Relaxed surfaces of Sb2S2O11 (R32)

Miller indices refer to the conventional cell with roughly a = 5.0 Å, c = 26.2 Å. A slab's termination, or an adsorbate's site, needn't be the most stable one. Unless it was free, the lattice is the bulk crystal's, which may come from another functional.

A (0001) slab (22 O, 4 S and 4 Sb atoms), relaxed in r2SCAN+rVV10:
30
Lattice="4.8327 0 0 -2.4164 4.1852 0 0 0 31.9099" pbc="T T F"
O 0 0 7.133
S 0 0 8.541
O -0.559 1.299 9.095
O 1.571 3.052 9.095
O -1.012 4.02 9.095
Sb 0 2.79 10.388
O 0.821 1.423 11.433
O -1.594 2.763 11.433
O 0.773 4.185 11.433
Sb 2.416 1.395 12.477
O 1.401 0.172 13.771
O 3.983 1.127 13.771
O 1.865 2.885 13.771
S 0 0 14.32
O 0 0 15.729
O 0 2.79 16.18
S 0 2.79 17.59
O -0.85 1.663 18.139
O 1.401 2.618 18.139
O -0.551 4.09 18.139
Sb 2.416 1.395 19.433
O 3.238 0.027 20.477
O 0.821 1.367 20.477
O 3.19 2.791 20.477
Sb 0 0 21.522
O -0.559 1.491 22.815
O 1.404 2.955 22.815
O -0.845 3.924 22.815
S 0 2.79 23.369
O 0 2.79 24.777

A (0001) slab (33 O, 6 S and 6 Sb atoms), relaxed in r2SCAN+rVV10 with the first 17 atoms held:
45
Lattice="4.8327 0 0 -2.4164 4.1852 0 0 0 40.9471" pbc="T T F"
O 0 0 15.733
O 0 2.79 16.177
S 0 2.79 17.586
O -0.85 1.662 18.136
O 1.402 2.618 18.136
O -0.552 4.09 18.136
Sb 2.416 1.395 19.429
O 3.238 0.028 20.474
O 0.821 1.367 20.474
O 3.19 2.79 20.474
Sb 0 0 21.518
O -0.552 1.49 22.811
O 1.402 2.962 22.811
O -0.85 3.918 22.811
S 0 2.79 23.361
O 0 2.79 24.77
O 2.416 1.395 25.214
O 0 0 7.136
S 0 0 8.543
O -0.559 1.298 9.098
O 1.572 3.052 9.098
O -1.012 4.021 9.098
Sb 0 2.79 10.39
O 0.821 1.423 11.436
O -1.594 2.763 11.436
O 0.773 4.185 11.436
Sb 2.416 1.395 12.48
O 1.402 0.173 13.774
O 3.982 1.127 13.774
O 1.865 2.885 13.774
S 0 0 14.323
S 2.416 1.395 26.624
O 1.566 0.268 27.173
O 3.818 1.222 27.173
O 1.865 2.695 27.173
Sb 0 0 28.467
O 0.773 1.396 29.511
O -1.594 2.818 29.511
O 0.821 4.157 29.511
Sb 0 2.79 30.557
O 1.857 0.097 31.849
O 3.82 1.56 31.849
O 1.572 2.529 31.849
S 2.416 1.395 32.404
O 2.416 1.395 33.812
